Relaxed structures from a DFT study of these cases:
- As in place of one Pt atom in the top plane of the Pt(111) surface
- As in place of one Pt atom 2.3 Å below the Pt(111) surface
- As in place of one Pt atom 4.6 Å below the Pt(111) surface

They can include metastable forms, forms that only their symmetry keeps from distorting, and reference structures, such as a clean host or a free molecule. Many lattices were held, and may come from another functional. Learned potentials proposed many of the starting structures, and made any amorphous part.

A slab (1 As and 41 Pt atoms), relaxed in rev-vdW-DF2 with the first 14 atoms held:
42
Lattice="7.3901 0 0 -3.695 6.4 0 0 0 24.9" pbc="T T F"
Pt 4.223 0.61 5.5
Pt -0.528 1.524 5.5
Pt 2.111 2.438 5.5
Pt 4.751 3.352 5.5
Pt 0 4.267 5.5
Pt 2.639 5.181 5.5
Pt -2.112 6.095 5.5
Pt 5.807 0.305 7.781
Pt 1.056 1.219 7.781
Pt 3.695 2.133 7.781
Pt -1.056 3.048 7.781
Pt 1.584 3.962 7.781
Pt 4.223 4.876 7.781
Pt -0.528 5.79 7.781
Pt 7.385 0.004 10.048
Pt 2.645 0.914 10.047
Pt 0.533 2.754 10.049
Pt 5.28 1.833 10.06
Pt 3.171 3.662 10.06
Pt -1.582 4.576 10.059
Pt 1.058 5.49 10.063
Pt 4.227 0.619 12.341
Pt -0.524 1.528 12.317
Pt 2.114 2.456 12.321
Pt 4.756 3.364 12.335
Pt 0.008 4.278 12.341
Pt 2.643 5.195 12.342
Pt -2.098 6.108 12.318
Pt 5.817 0.321 14.645
Pt 1.065 1.234 14.581
Pt 3.701 2.149 14.601
Pt -1.047 3.063 14.597
Pt 4.234 4.891 14.601
Pt -0.516 5.807 14.645
Pt 1.591 3.981 14.65
As 1.092 5.453 16.812
Pt 2.646 0.974 16.906
Pt 5.299 1.851 16.909
Pt 0.494 2.725 16.915
Pt 3.181 3.652 16.921
Pt -1.582 4.591 16.917
Pt -3.639 6.387 16.909

A slab (1 As and 41 Pt atoms), relaxed in rev-vdW-DF2 with the first 14 atoms held:
42
Lattice="7.3901 0 0 -3.695 6.4 0 0 0 24.9" pbc="T T F"
Pt 4.223 0.61 5.5
Pt -0.528 1.524 5.5
Pt 2.111 2.438 5.5
Pt 4.751 3.352 5.5
Pt 0 4.267 5.5
Pt 2.639 5.181 5.5
Pt -2.112 6.095 5.5
Pt 5.807 0.305 7.781
Pt 1.056 1.219 7.781
Pt 3.695 2.133 7.781
Pt -1.056 3.048 7.781
Pt 1.584 3.962 7.781
Pt 4.223 4.876 7.781
Pt -0.528 5.79 7.781
Pt 7.381 0 10.048
Pt 2.64 0.909 10.047
Pt 0.528 2.75 10.047
Pt 5.275 1.828 10.06
Pt 3.166 3.658 10.059
Pt -1.587 4.57 10.059
Pt 1.053 5.486 10.062
Pt 4.213 0.606 12.341
Pt -0.537 1.518 12.319
Pt 2.1 2.445 12.317
Pt 4.742 3.351 12.333
Pt -0.006 4.268 12.339
Pt 2.63 5.185 12.339
Pt -2.112 6.097 12.315
Pt 5.793 0.301 14.643
Pt 1.044 1.218 14.578
Pt 3.68 2.132 14.6
Pt -1.068 3.046 14.597
Pt 1.567 3.965 14.642
Pt 4.214 4.875 14.593
Pt -0.538 5.791 14.645
As 1.186 5.475 16.824
Pt 2.623 0.961 16.899
Pt 5.278 1.835 16.909
Pt 0.472 2.712 16.907
Pt 3.154 3.636 16.922
Pt -1.602 4.572 16.901
Pt -3.652 6.372 16.916

A slab (1 As and 41 Pt atoms), relaxed in rev-vdW-DF2 with the first 14 atoms held:
42
Lattice="7.3901 0 0 -3.695 6.4 0 0 0 24.9" pbc="T T F"
Pt 4.223 0.61 5.5
Pt -0.528 1.524 5.5
Pt 2.111 2.438 5.5
Pt 4.751 3.352 5.5
Pt 0 4.267 5.5
Pt 2.639 5.181 5.5
Pt -2.112 6.095 5.5
Pt 5.807 0.305 7.781
Pt 1.056 1.219 7.781
Pt 3.695 2.133 7.781
Pt -1.056 3.048 7.781
Pt 1.584 3.962 7.781
Pt 4.223 4.876 7.781
Pt -0.528 5.79 7.781
Pt 2.645 0.923 10.043
Pt 5.282 1.818 10.044
Pt 1.045 5.486 10.044
Pt 0.527 2.742 10.056
Pt 3.168 3.662 10.069
Pt -1.588 4.568 10.068
Pt -3.691 6.396 10.067
Pt 4.219 0.607 12.324
Pt -0.533 1.524 12.325
Pt 2.106 2.434 12.325
Pt 4.734 3.364 12.344
Pt 0 4.263 12.325
Pt 2.656 5.183 12.344
Pt -2.119 6.074 12.34
Pt 5.825 0.331 14.595
Pt 1.072 1.177 14.586
Pt 3.642 2.141 14.596
Pt -1.112 3.037 14.587
Pt 1.588 4 14.589
Pt -0.53 5.744 14.593
As 4.199 4.876 15.071
Pt 2.618 0.894 16.903
Pt 5.249 1.836 16.903
Pt 0.509 2.739 16.865
Pt 1.051 5.487 16.904
Pt 7.357 0.028 17.009
Pt 3.124 3.625 17.008
Pt -1.571 4.563 17.005

A slab (1 As and 41 Pt atoms), relaxed in rev-vdW-DF2 with the first 14 atoms held:
42
Lattice="7.3901 0 0 -3.695 6.4 0 0 0 24.9" pbc="T T F"
Pt 4.223 0.61 5.5
Pt -0.528 1.524 5.5
Pt 2.111 2.438 5.5
Pt 4.751 3.352 5.5
Pt 0 4.267 5.5
Pt 2.639 5.181 5.5
Pt -2.112 6.095 5.5
Pt 5.807 0.305 7.781
Pt 1.056 1.219 7.781
Pt 3.695 2.133 7.781
Pt -1.056 3.048 7.781
Pt 1.584 3.962 7.781
Pt 4.223 4.876 7.781
Pt -0.528 5.79 7.781
Pt 7.388 0.002 10.054
Pt 2.636 0.919 10.055
Pt 5.268 1.844 10.062
Pt 0.522 2.746 10.055
Pt 3.18 3.659 10.066
Pt -1.595 4.563 10.064
Pt 1.053 5.488 10.068
Pt 4.194 0.631 12.326
Pt -0.557 1.51 12.318
Pt 2.097 2.476 12.319
Pt -0.01 4.249 12.325
Pt 2.655 5.2 12.325
Pt -2.09 6.094 12.319
As 4.747 3.353 12.532
Pt 5.795 0.315 14.604
Pt 1.045 1.232 14.602
Pt 3.668 2.135 14.608
Pt -1.048 3.053 14.607
Pt 1.571 3.977 14.603
Pt 4.21 4.91 14.606
Pt -0.537 5.805 14.604
Pt -0.016 0.03 16.935
Pt 2.62 0.922 16.936
Pt 5.266 1.845 16.901
Pt 0.527 2.757 16.935
Pt 3.154 3.675 16.901
Pt -1.596 4.589 16.9
Pt 1.043 5.502 16.915
